Relaxed surfaces of NaIn2Cl3 (I4/mmm)

Miller indices refer to the conventional cell with roughly a = 4.4 Å, c = 19.1 Å. A slab's termination, or an adsorbate's site, needn't be the most stable one. Unless it was free, the lattice is the bulk crystal's, which may come from another functional.

A (001) slab (6 Cl, 4 In and 2 Na atoms), relaxed in r2SCAN+rVV10 with the first 4 atoms held:
12
Lattice="4.302 0 0 0 4.302 0 0 0 30.2804" pbc="T T F"
Cl 2.151 2.151 13.116
In 0 0 13.524
In 2.151 2.151 16.756
Cl 0 0 17.165
In 0 0 7.459
Cl 2.151 2.151 7.891
Cl 0 0 10.48
Na 2.151 2.151 10.492
Na 0 0 19.788
Cl 2.151 2.151 19.8
Cl 0 0 22.39
In 2.151 2.151 22.822

A (116) slab (15 Cl, 10 In and 5 Na atoms), relaxed in r2SCAN+rVV10:
30
Lattice="6.0839 0 0 0 13.0627 0 0 0 27.7974" pbc="T T F"
In 0 4.616 7.636
Cl 3.042 4.746 7.935
In 3.042 2.315 9.531
Cl 0 6.44 9.822
Cl 0 2.699 9.89
Na 3.042 6.343 9.987
Cl 3.042 8.491 11.482
In 0 8.838 11.472
In 0 0.282 11.776
Cl 3.042 4.364 11.841
Na 0 4.518 11.876
Cl 3.042 0.537 12.061
Cl 0 6.731 13.459
In 3.042 11.07 13.774
Cl 0 2.437 13.899
Na 3.042 2.437 13.899
In 3.042 6.867 14.023
Cl 0 11.206 14.338
Cl 3.042 4.337 15.736
Na 0 0.356 15.922
Cl 3.042 0.51 15.956
In 0 4.591 16.022
In 0 9.098 16.326
Cl 3.042 9.445 16.315
Na 3.042 11.593 17.81
Cl 0 2.175 17.907
Cl 0 11.497 17.975
In 3.042 2.559 18.267
Cl 3.042 0.128 19.862
In 0 0.258 20.162

A (114) slab (15 Cl, 10 In and 5 Na atoms), relaxed in r2SCAN+rVV10:
30
Lattice="6.0839 0 0 3.0419 11.152 0 0 0 28.3531" pbc="T T F"
In 6.084 5.283 7.58
Cl 3.042 5.409 7.902
Cl 6.084 7.535 9.328
Na 3.042 7.468 9.507
In 3.042 3.339 9.905
Cl 6.084 3.858 10.149
Cl 3.042 9.898 10.501
In 6.084 10.215 10.501
Na 6.084 6.025 11.748
Cl 3.042 5.997 11.783
In 6.084 1.895 12.543
Cl 3.042 2.24 12.791
Cl 6.084 8.493 12.832
In 3.042 8.815 13.266
Na 3.042 4.514 14.177
Cl 6.084 4.514 14.177
In 3.042 0.213 15.087
Cl 6.084 0.535 15.522
Cl 3.042 6.788 15.562
In 6.084 7.133 15.81
Cl 3.042 3.031 16.57
Na 6.084 3.003 16.605
In 3.042 9.965 17.852
Cl 6.084 10.282 17.852
Cl 6.084 5.17 18.204
In 3.042 5.689 18.448
Na 3.042 1.56 18.846
Cl 6.084 1.493 19.025
Cl 3.042 3.619 20.451
In 6.084 3.745 20.773

A (110) slab (15 Cl, 10 In and 5 Na atoms), relaxed in r2SCAN+rVV10:
30
Lattice="6.0839 0 0 -3.0419 9.3463 0 0 0 26.9878" pbc="T T F"
In 3.042 2.878 7.375
In 0 6.468 7.375
Cl 0 2.606 7.592
Cl 3.042 6.741 7.592
Cl 3.042 0 7.759
Na 0 0 7.933
Cl 3.042 2.645 10.315
Cl 0 6.701 10.315
In 0 3.146 10.457
In 3.042 6.2 10.457
Na 3.042 0 10.601
Cl 0 0 10.656
Na 0 0 13.494
Cl 3.042 0 13.494
Cl 0 2.635 13.494
In 3.042 3.044 13.494
In 0 6.303 13.494
Cl 3.042 6.711 13.494
Cl 0 0 16.332
Na 3.042 0 16.387
In 0 3.146 16.531
In 3.042 6.2 16.531
Cl 3.042 2.645 16.673
Cl 0 6.701 16.673
Na 0 0 19.055
Cl 3.042 0 19.229
Cl 0 2.606 19.395
Cl 3.042 6.741 19.395
In 3.042 2.878 19.613
In 0 6.468 19.613

A (001) slab (9 Cl, 6 In and 3 Na atoms), relaxed in r2SCAN+rVV10 with the first 6 atoms held:
18
Lattice="4.302 0 0 0 4.302 0 0 0 39.6267" pbc="T T F"
In 2.151 2.151 16.756
Cl 0 0 17.165
Na 0 0 19.813
Cl 2.151 2.151 19.813
Cl 0 0 22.462
In 2.151 2.151 22.87
In 0 0 7.41
Cl 2.151 2.151 7.829
Cl 0 0 10.433
Na 2.151 2.151 10.432
Cl 2.151 2.151 13.044
In 0 0 13.487
In 0 0 26.14
Cl 2.151 2.151 26.583
Cl 0 0 29.194
Na 2.151 2.151 29.195
Cl 2.151 2.151 31.797
In 0 0 32.217

A (001) slab (6 Cl, 4 In and 2 Na atoms), relaxed in r2SCAN+rVV10:
12
Lattice="4.2274 0 0 0 4.2274 0 0 0 30.5183" pbc="T T F"
In 0 0 7.435
Cl 2.114 2.114 7.911
Cl 0 0 10.52
Na 2.114 2.114 10.512
Cl 2.114 2.114 13.12
In 0 0 13.638
In 2.114 2.114 16.88
Cl 0 0 17.399
Na 0 0 20.006
Cl 2.114 2.114 19.998
Cl 0 0 22.608
In 2.114 2.114 23.084

A (116) slab (15 Cl, 10 In and 5 Na atoms), relaxed in r2SCAN+rVV10:
30
Lattice="5.9784 0 0 0 13.046 0 0 0 27.7818" pbc="T T F"
In 0 4.88 7.57
Cl 2.989 4.954 7.894
In 2.989 2.543 9.519
Cl 0 6.744 9.751
Cl 0 2.99 9.864
Na 2.989 6.59 9.919
Cl 2.989 8.758 11.373
In 0 9.161 11.379
In 0 0.567 11.79
Cl 2.989 4.667 11.818
Na 0 4.819 11.842
Cl 2.989 0.818 12.108
Cl 0 7.063 13.391
In 2.989 11.313 13.799
Cl 0 2.772 13.891
Na 2.989 2.772 13.891
In 2.989 7.277 13.983
Cl 0 11.528 14.391
Cl 2.989 4.727 15.674
Na 0 0.725 15.94
Cl 2.989 0.877 15.964
In 0 4.978 15.991
In 0 9.43 16.403
Cl 2.989 9.832 16.409
Cl 0 2.554 17.918
Na 2.989 12 17.863
Cl 0 11.846 18.031
In 2.989 3.002 18.262
Cl 2.989 0.59 19.888
In 0 0.664 20.212

A (110) slab (15 Cl, 10 In and 5 Na atoms), relaxed in r2SCAN+rVV10:
30
Lattice="5.9784 0 0 -2.9892 9.4752 0 0 0 26.7769" pbc="T T F"
In 2.989 2.891 7.263
In 0 6.584 7.263
Cl 0 2.612 7.523
Cl 2.989 6.863 7.523
Cl 2.989 0 7.637
Na 0 0 7.858
Cl 2.989 2.647 10.21
Cl 0 6.828 10.21
In 0 3.218 10.369
In 2.989 6.257 10.369
Na 2.989 0 10.496
Cl 0 0 10.569
Na 0 0 13.388
Cl 2.989 0 13.388
Cl 0 2.635 13.388
In 2.989 3.067 13.388
In 0 6.408 13.388
Cl 2.989 6.84 13.388
Cl 0 0 16.207
Na 2.989 0 16.281
In 0 3.218 16.408
In 2.989 6.257 16.408
Cl 2.989 2.647 16.567
Cl 0 6.828 16.567
Na 0 0 18.918
Cl 2.989 0 19.14
Cl 0 2.612 19.254
Cl 2.989 6.863 19.254
In 2.989 2.891 19.514
In 0 6.584 19.514

A (001) slab (9 Cl, 6 In and 3 Na atoms), relaxed in r2SCAN+rVV10 with the first 6 atoms held:
18
Lattice="4.2274 0 0 0 4.2274 0 0 0 39.9935" pbc="T T F"
In 2.114 2.114 16.885
Cl 0 0 17.395
Na 0 0 19.997
Cl 2.114 2.114 19.997
Cl 0 0 22.599
In 2.114 2.114 23.108
In 0 0 7.435
Cl 2.114 2.114 7.911
Cl 0 0 10.52
Na 2.114 2.114 10.512
Cl 2.114 2.114 13.12
In 0 0 13.638
In 0 0 26.355
Cl 2.114 2.114 26.874
Cl 0 0 29.473
Na 2.114 2.114 29.482
Cl 2.114 2.114 32.083
In 0 0 32.559
